Relaxed structures: amorphous As22Te50S22Se6

A learned potential made each cell by melting and quenching, and DFT then relaxed it at 0 K.

A cell of the glass, with its volume free (22 As, 22 S, 6 Se and 50 Te atoms), relaxed in r2SCAN+rVV10:
100
Lattice="14.7053 0 0 0 14.7053 0 0 0 14.7053" pbc="T T T"
As 0.944 10.849 -0.001
Te 2.666 2.373 0.121
Te 8.033 11.812 0.248
Te 12.87 1.219 0.434
Te 6.534 0.202 0.656
S 6.521 7.769 0.777
Te 14.625 5.212 0.877
Te 12.235 11.593 0.922
Te 4.72 12.785 0.992
S 9.612 6.285 1.281
Se 1.186 9.056 1.618
Te 2.416 14.156 1.704
Te 10.695 0.066 1.84
Te 12.52 3.684 1.841
As 7.441 6.039 1.891
Te 5.21 2.251 2.318
Te 9.997 10.727 2.35
Te 9.354 2.367 2.572
Te 13.174 6.968 2.551
S 2.482 6.456 2.772
As 3.16 8.631 3.066
Te 6.447 10.491 3.296
S 1.313 3.503 3.819
Te 3.866 0.443 3.961
S 14.264 0.898 4.023
Te 7.676 8.108 4.045
S 13.006 12.653 4.104
Te 11.502 9.276 4.346
As 13.887 3.14 4.371
Se 5.421 4.648 4.737
As 0.936 10.907 4.728
As 12.344 0.008 4.837
As 1.828 5.556 4.758
S 8.845 5.435 5.007
Te 8.08 14.352 4.968
Te 14.07 6.365 5.138
S 2.33 9.12 5.143
Te 5.341 7.064 5.417
S 2.293 12.596 5.435
As 12.299 11.328 5.802
As 10.876 5.67 5.977
Te 5.693 10.937 6.018
Te 6.016 0.973 6.267
Te 10.072 2.17 6.338
Te 7.518 3.621 6.279
S 14.325 10.549 6.544
Se 9.239 13.121 6.822
Te 8.168 10.582 7.129
S 2.011 0.888 7.195
As 14.673 1.866 7.275
S 10.841 7.516 7.346
S 1.294 4.529 7.391
Te 12.964 14.574 7.498
S 10.749 4.112 7.623
As 1.756 13.331 7.574
Te 7.579 7.532 7.984
Te 3.413 6.409 8.296
Te 2.193 9.969 8.371
S 3.827 13.51 8.504
Te 4.588 3.93 8.705
S 13.513 5.822 9.086
Te 4.545 11.186 9.16
Te 7.312 1.736 9.348
As 9.847 7.202 9.381
S 14.363 2.362 9.479
As 0.612 4.504 9.482
Te 5.446 7.925 9.705
Te 10.561 9.758 9.794
Te 13.742 12.094 9.88
As 7.8 13.848 9.87
Se 10.22 13.779 10.134
Te 0.56 9.819 10.573
Te 2.179 0.814 10.825
Te 11.19 2.655 10.802
Te 8.189 10.631 10.858
Te 12.902 6.731 11.217
Te 8.503 3.285 11.329
Te 5.139 4.321 11.382
S 2.788 7.579 11.76
As 2.759 5.292 12.043
Te 13.115 13.308 12.279
Se 7.349 13.78 12.256
Te 3.708 13.922 12.426
As 10.437 13.512 12.517
Te 12.208 4.378 12.606
Se 8.634 7.034 12.594
As 5.716 0.832 12.769
Te 0.746 2.17 12.856
S 5.599 9.326 12.943
As 9.601 11.145 13.017
As 6.334 7.122 13.287
As 12.258 10.065 13.434
S 2.826 10.706 13.453
S 14.466 9.28 13.578
As 3.584 8.597 13.685
S 11.676 7.98 14.217
Te 8.81 2.587 14.479
Te 6.475 4.141 14.622
Te 3.283 5.227 14.597
As 9.44 8.125 14.631

A cell of the glass, with its volume free (22 As, 22 S, 6 Se and 50 Te atoms), relaxed in r2SCAN+rVV10:
100
Lattice="14.6311 0 0 0 14.6311 0 0 0 14.6311" pbc="T T T"
Te 1.625 3.687 0.34
S 12.58 8.792 0.323
Te 2.552 10.912 0.353
Te 13.959 5.161 0.95
S 3.172 7.065 0.935
Te 6.94 10.748 1.064
Te 0.95 1.127 1.178
Te 6.816 8.01 1.189
S 9.251 13.268 1.301
As 1.548 8.515 1.462
Te 5.466 14.215 1.625
Te 10.93 9.762 1.849
Te 12.592 12.554 1.766
Te 7.424 4.588 2.449
Te 0.626 12.548 2.44
Te 9.231 7.48 2.469
As 9.472 0.559 2.561
Te 5.066 2.856 2.725
Te 10.934 4.128 2.877
As 13.532 3.862 3.168
Te 5.255 11.328 3.228
Te 2.737 0.841 3.35
Te 3.418 4.916 3.591
S 2.363 8.406 3.563
Te 11.8 0.014 3.66
Te 12.746 7.852 3.859
Se 7.812 14.179 4.11
Te 5.616 8.914 4.614
Se 9.326 10.544 4.625
As 0.851 9.726 4.682
Te 10.442 2.49 5.028
Te 14.244 5.68 5.006
Te 2.51 11.768 5.294
Te 1.359 2.283 5.38
As 7.106 1.294 5.713
Te 13.048 11.546 5.659
Te 4.889 14.407 5.805
As 11.716 9.223 5.897
As 7.693 9.643 6.158
Te 3.695 4.604 6.3
As 9.343 12.466 6.251
Te 9.659 6.876 6.351
Te 7.882 4.774 6.805
Te 1.266 8.213 6.806
Te 12.225 4.007 6.924
S 7.263 11.794 6.906
Te 5.633 6.416 7.115
Te 4.138 10.583 7.231
Se 12.218 0.1 7.42
Te 1.133 0.372 7.406
S 8.392 0.487 7.389
Te 13.303 8.415 8.048
As 12.366 12.387 8.089
S 10.259 11.607 8.192
Te 3.801 0.511 8.272
S 6.022 2.853 8.256
S 0.839 4.836 8.363
S 10.727 3.073 8.719
Te 10.416 7.457 8.951
Te 0.648 12.037 9.009
Te 13.25 5.74 9.084
As 7.728 1.819 9.187
S 6.501 9.066 9.522
Te 3.319 12.049 9.504
As 11.596 1.175 9.555
Te 3.497 7.429 9.561
S 13.666 1.955 10.066
Te 2.544 4.909 10.057
S 6.464 0.261 10.281
S 7.453 5.826 10.476
Te 1.387 9.108 10.736
As 8.091 10.253 10.654
As 8.171 13.615 11.032
As 6.354 7.604 11.293
Te 2.281 1.322 11.363
Te 5.962 4.085 11.427
S 12.047 9.233 11.457
As 11.852 11.47 11.619
Se 6.567 11.912 11.62
As 14.142 13.755 11.743
As 10.4 4.887 12.057
As 13.463 2.638 12.257
S 8.143 8.707 12.28
S 11.217 2.807 12.587
S 12.18 6.287 12.554
Te 2.026 13.434 12.617
S 8.501 0.218 12.901
Te 0.748 7.512 12.873
S 13.642 11.88 12.917
Se 9.983 11.515 13.194
Te 4.124 2.177 13.258
As 3.316 7.191 13.327
As 11.133 8.198 13.296
S 13.422 0.66 13.364
Te 4.452 9.606 13.397
Te 5.039 14.19 13.591
S 5.971 5.091 13.666
As 10.261 13.821 13.95
Se 9.533 5.43 14.25
As 7.705 3.901 14.554

A cell of the glass, with its volume free (22 As, 22 S, 6 Se and 50 Te atoms), relaxed in r2SCAN+rVV10:
100
Lattice="14.7244 0 0 0 14.7244 0 0 0 14.7244" pbc="T T T"
Te 12.271 6.933 0.407
S 3.214 8.038 0.375
Te 9.025 10.101 0.446
Te 5.664 5.377 0.626
As 4.711 9.747 0.674
Te 10.737 1.687 0.77
As 0.673 5.445 1.072
Te 5.951 12.827 1.056
As 2.903 0.91 1.245
Te 14.055 10.787 1.28
S 2.631 4.688 1.683
Te 8.301 7.763 1.817
Te 12.821 14.505 1.83
Se 9.016 0.788 2.447
S 0.414 7.158 2.542
Te 10.189 11.565 2.51
Te 13.782 3.612 2.567
S 4.597 1.663 2.658
Te 11.007 4.442 2.741
S 1.385 1.515 2.812
Se 7.348 3.949 3.021
Te 5.784 9.07 3.049
Te 4.142 12.99 3.022
Te 3.143 10.372 3.203
Te 0.271 12.766 3.218
As 10.309 8.369 3.566
As 3.019 2.479 4.103
As 1.821 6.378 4.118
S 13.078 9.455 4.238
As 8.689 2.322 4.292
S 5.787 4.574 4.442
As 8.496 11.391 4.545
Te 0.154 4.359 4.95
Te 10.704 6.115 4.931
Te 6.802 0.631 4.986
Te 12.502 1.235 5.26
Te 13.604 11.631 5.323
As 6.924 6.286 5.437
Se 9.082 9.18 5.436
S 1.348 7.947 5.706
As 13.809 7.882 5.724
S 3.006 0.888 5.756
Te 10.228 12.892 5.842
Te 2.57 11.461 6.314
Te 4.868 7.663 6.396
Te 5.239 12.165 6.489
Te 14.211 14.425 6.824
Te 11.012 2.91 6.919
As 1.505 2.096 7.005
Te 8.273 14.418 7.11
S 2.89 3.938 7.375
Te 7.503 4.69 7.452
S 13.737 9.118 7.65
As 13.518 5.495 8.221
As 11.613 8.572 8.255
Te 5.947 10.393 8.486
S 5.321 1.97 8.631
Te 4.397 6.458 8.826
As 13.142 12.858 8.837
Te 1.915 12.177 8.949
S 1.932 1.307 9.09
Te 12.746 3.13 9.137
As 3.437 3.012 9.37
S 0.678 5.91 9.429
Te 8.648 6.268 9.411
S 11.96 6.626 9.437
S 11.262 14.062 9.4
As 1.972 9.588 9.462
Te 8.798 1.946 9.729
Se 11.697 10.207 10.079
Te 6.348 7.443 10.534
Te 6.125 12.283 10.492
As 6.341 1.469 10.579
Te 9.188 9.879 10.605
S 14.236 13.718 10.595
S 0.102 9.357 10.786
S 3.476 9.468 11.202
As 12.269 14.673 11.335
As 14.384 6.155 11.443
S 6.089 3.452 11.674
Te 14.676 3.527 11.691
Te 9.056 12.355 12.138
Te 3.934 11.647 12.156
Te 2.802 0.647 12.401
Te 9.446 1.789 12.436
Te 9.182 7.799 12.364
S 1.459 6.727 12.672
As 0.964 8.968 12.843
Te 11.614 12.669 13.021
Te 11.376 5.155 13.213
Te 5.235 14.477 13.388
As 7.19 2.868 13.549
Te 13.013 9.073 13.547
As 4.64 7.101 13.568
Se 13.093 3.278 13.727
S 6.099 8.805 13.782
Te 2.689 2.905 14.227
Se 7.949 5.065 14.225
Te 0.89 12.099 14.224
Te 14.703 0.124 14.567

A cell of the glass, with its volume free (22 As, 22 S, 6 Se and 50 Te atoms), relaxed in r2SCAN+rVV10:
100
Lattice="14.6802 0 0 0 14.6802 0 0 0 14.6802" pbc="T T T"
Se 7.267 11.337 0.04
Se 7.19 2.72 0.17
Te 1.653 8.829 0.243
As 7.5 0.366 0.325
S 10.628 13.145 0.43
Se 5.178 14.52 0.354
As 14.187 12.329 0.538
As 12.644 7.236 0.695
As 0.981 4.156 1.185
S 6.746 6.266 1.688
Te 5.557 12.351 1.7
Te 12.45 4.967 2.106
S 2.392 5.711 2.096
Te 1.842 1.821 2.156
As 5.107 7.648 2.401
Te 14.223 9.363 2.794
Te 12.582 1.325 2.976
Te 4.581 2.837 3.024
As 8.497 8.938 3.027
Se 9.156 11.267 3.019
S 6.293 9.436 3.178
S 3.11 10.11 3.192
S 3.247 13.539 3.415
Te 8.258 14.586 3.534
Te 12.164 13.232 3.604
Te 10.459 5.839 3.716
Te 9.135 2.471 3.811
As 1.78 8.478 4.022
As 2.942 4.723 4.051
Te 6.906 4.165 4.396
Te 0.115 1.845 4.467
As 2.958 11.753 4.763
Te 4.627 6.564 4.86
Te 14.414 12.693 5.039
Te 12.877 9.965 5.109
Te 4.488 0.511 5.174
S 8.95 8.886 5.313
As 5.374 11.756 5.274
As 9.766 11.021 5.374
Te 14.232 5.928 5.53
Te 11.787 7.281 5.765
S 1.544 9.297 6.107
As 8.295 14.293 6.205
S 5.444 9.823 6.464
S 8.056 12.091 6.522
Te 10.865 0.028 6.742
Te 6.071 2.624 6.86
S 4.845 13.305 6.856
As 0.85 7.479 7.295
Te 9.715 3.433 7.546
Se 4.215 4.21 7.526
Te 1.959 2.349 7.708
Te 8.251 5.758 7.916
Te 14.454 13.019 7.883
S 13.796 8.598 8.223
Te 14.036 1.019 8.321
As 5.643 10.693 8.538
Te 13.11 4.471 8.725
Te 9.202 9.44 8.732
Te 11.466 11.268 8.697
S 3.444 10.582 8.992
Te 10.206 14.098 9.326
Te 6.046 0.75 9.444
As 10.082 6.997 9.409
Te 3.738 7.23 9.435
Te 1.076 4.32 9.51
Te 3.103 14.1 9.517
Te 6.301 8.339 9.606
Te 8.81 1.993 9.818
As 14.178 7.886 10.392
Te 4.76 4.736 10.721
As 3.435 11.861 10.9
Te 11.759 3.39 11.025
Se 0.897 9.689 11.094
S 12.2 8.656 11.185
As 12.434 10.925 11.186
S 8.991 6.641 11.376
S 5.622 12.061 11.374
Te 14.408 14.605 11.746
Te 5.533 2.014 11.832
Te 2.475 0.748 11.858
Te 2.653 8.016 12.097
S 10.389 11.305 12.087
Te 8.267 14.394 12.455
As 10.768 6.075 12.708
Te 13.948 3.471 12.753
Te 5.783 10.151 13.033
As 10.803 14.437 13.249
As 9.126 2.878 13.347
Te 4.57 5.669 13.375
Te 14.266 6.219 13.529
Te 2.335 3.349 13.795
S 13.087 10.689 14.051
S 14.058 14.339 14.148
Te 6.795 7.36 14.151
S 9.651 4.863 14.277
As 10.843 11.003 14.341
S 10.689 7.718 14.387
Te 1.892 11.532 14.441
S 10.692 1.675 14.497

A cell of the glass, with its volume free (22 As, 22 S, 6 Se and 50 Te atoms), relaxed in r2SCAN+rVV10:
100
Lattice="14.8499 0 0 0 14.8499 0 0 0 14.8499" pbc="T T T"
Te 10.47 5.867 0.186
Te 14.12 1.619 0.428
S 8.486 2.234 0.694
Te 3.931 4.93 0.722
Te 7.318 7.458 0.709
Te 0.735 9.827 0.822
As 9.449 10.355 0.751
As 11.45 2.1 0.922
S 11.346 11.638 1.098
Te 3.419 13.25 1.108
As 6.925 0.633 1.228
Te 5.064 9.032 1.62
Te 2.545 2.842 1.906
Te 14.803 4.047 1.919
As 7.029 12.098 1.963
Te 11.602 4.369 2.205
S 5.679 1.908 2.609
Te 2.545 10.816 2.608
Te 14.328 13.307 2.589
Se 8.212 14.126 2.708
Se 11.336 0.655 2.849
As 6.734 3.975 2.831
S 8.589 10.733 2.867
Te 2.276 6.518 3.385
Te 14.546 7.715 3.386
Te 9.446 7.108 3.506
Te 0.313 0.613 4.029
Te 11.469 8.935 3.984
As 12.781 1.878 4.313
S 5.164 4.597 4.349
Te 5.832 8.712 4.268
S 8.249 3.599 4.489
Te 13.642 11.763 4.763
As 14.555 5.69 5.133
Te 11.195 12.909 5.303
Te 3.366 7.864 5.539
Te 4.424 11.132 5.506
Te 5.511 0.966 5.696
S 6.515 12.381 5.691
Se 12.21 5.644 5.844
As 6.552 4.068 6.087
As 9.207 6.11 6.058
S 2.829 13.191 6.306
Te 11.98 0.494 6.485
As 12.013 7.957 6.452
S 7.077 6.296 6.639
Te 3.058 1.879 6.678
Te 9.05 0.717 7.145
Te 0.685 7.102 7.132
Te 0.005 3.069 7.232
S 9.919 7.9 7.261
Te 3.728 4.481 7.432
Se 1.268 10.298 7.652
S 14.697 13.798 7.724
S 12.532 10.895 7.813
As 6.489 12.415 7.922
Te 6.35 0.271 8.241
As 1.769 12.62 8.169
S 8.682 12.036 8.31
Te 12.143 3.352 8.397
S 6.735 9.109 8.623
As 0.827 5.018 8.814
As 13.002 12.885 8.914
As 14.177 9.891 9.057
S 9.766 4.217 9.232
As 8.378 10.27 9.706
Te 9.766 0.304 9.887
Te 13.393 5.859 9.92
As 5.161 10.115 9.966
As 8.562 2.745 10.318
Te 4.225 4.213 10.273
Te 6.712 5.346 10.253
Te 3.614 13.989 10.294
Te 12.699 1.497 10.508
S 14.185 11.684 10.467
Te 0.581 7.645 10.9
Te 0.538 2.203 11.068
S 4.572 8.304 11.22
S 6.821 11.108 11.166
As 6.633 7.528 11.768
Te 2.834 11.771 11.796
As 11.871 8.849 11.937
Se 10.267 7.039 11.992
Te 5.446 0.06 12.149
S 9.358 3.226 12.425
Se 10.569 10.867 12.478
Te 12.191 5.407 12.795
Te 1.857 6.447 13.128
Te 10.246 14.338 13.234
Te 13.003 14.553 13.17
As 8.419 1.493 13.413
Te 0.097 3.632 13.373
Te 5.119 3.415 13.471
S 6.14 6.437 13.689
Te 2.61 9.019 13.771
Te 1.615 13.089 13.939
Te 3.602 1.144 14.015
S 12.743 8.867 14.039
As 12.452 11.164 14.042
S 7.88 11.767 14.733

A cell of the glass, with its volume free (22 As, 22 S, 6 Se and 50 Te atoms), relaxed in r2SCAN+rVV10:
100
Lattice="14.7501 0 0 0 14.7501 0 0 0 14.7501" pbc="T T T"
S 0.564 9.94 0.717
As 8.095 3.205 0.911
Te 13.617 4.126 0.892
As 5.43 6.154 0.871
S 12.601 12.29 0.91
As 8.447 8.186 1.149
Te 1.955 0.881 1.36
Te 9.01 13.364 1.676
Se 4.124 12.28 1.919
As 14.5 11.613 2.001
S 9.767 2.486 2.277
Te 0.679 5.779 2.276
Te 6.777 9.754 2.527
Te 14.19 0.657 2.566
Te 7.266 5.169 2.551
As 11.128 12.019 2.616
As 12.662 8.398 2.726
S 6.561 1.3 2.817
As 2.511 13.613 2.999
S 10.548 8.806 3.229
Te 2.899 8.338 3.348
Te 4.166 4.239 3.647
S 13.633 10.295 3.639
As 8.62 1.233 3.811
As 5.864 14.125 3.913
Te 11.265 5.139 4.012
S 11.645 13.681 4.134
Te 8.06 11.373 4.279
Te 1.507 4.252 4.545
S 3.787 0.005 4.551
Te 4.735 6.783 4.593
Te 13.439 6.883 4.874
Te 0.09 0.701 5.24
Te 9.643 7.202 5.157
Se 8.305 3.068 5.437
Te 1.086 8.811 5.576
As 12.393 12.366 5.834
Te 0.283 12.77 5.795
S 6.887 14.498 5.874
Te 4.139 11.536 6.184
As 6.353 1.973 6.467
Te 8.041 9.72 6.53
As 11.923 8.623 6.637
Te 11.365 3.262 6.663
Te 2.918 2.619 6.959
As 10.217 0.094 7.148
S 5.945 4.776 7.332
Te 1.911 6.814 7.274
S 12.224 13.865 7.516
Te 9.125 5.822 7.832
Te 13.575 4.323 7.978
Te 4.846 9.565 7.991
S 13.732 9.322 8.105
Te 3.765 13.537 8.089
Te 9.873 10.938 8.247
As 4.076 4.558 8.457
S 6.96 1.359 8.563
S 10.524 1.799 8.594
Te 0.649 2.263 8.553
Te 11.507 7.038 8.631
Te 8.595 13.326 8.683
As 7.396 7.527 9.207
Te 2.508 8.669 9.238
As 7.051 3.385 9.696
Te 13.009 10.77 9.955
Te 5.121 12.107 10.103
S 4.851 3.371 10.28
Te 0.95 13.482 10.419
S 8.946 8.434 10.598
Te 2.625 0.847 10.8
Te 11.404 14.586 10.843
S 6.636 6.236 10.857
S 10.026 5.154 11.065
Te 13.108 2.027 11.196
Te 0.444 4.81 11.513
Te 5.247 14.609 11.458
Se 7.636 2.373 11.863
As 2.956 5.417 12.142
As 8.605 6.735 12.058
Se 1.925 10.361 12.148
Te 13.495 9.319 12.28
S 12.43 12.915 12.341
Te 8.513 13.243 12.272
As 9.829 3.34 12.38
As 3.731 8.862 12.726
As 14.566 13.395 12.833
Te 11.123 8.137 13.265
Te 14.301 1.178 13.529
Te 13.696 5.923 13.542
Te 6.655 11.724 13.645
Se 2.605 7.049 13.841
Te 3.568 3.54 13.884
S 5.73 4.587 13.977
Te 4.667 13.692 14.138
Te 9.737 0.082 14.269
Se 9.546 4.658 14.428
Te 9.465 10.113 14.381
S 6.605 7.801 14.526
As 2.173 11.292 14.465
S 3.966 9.929 14.739
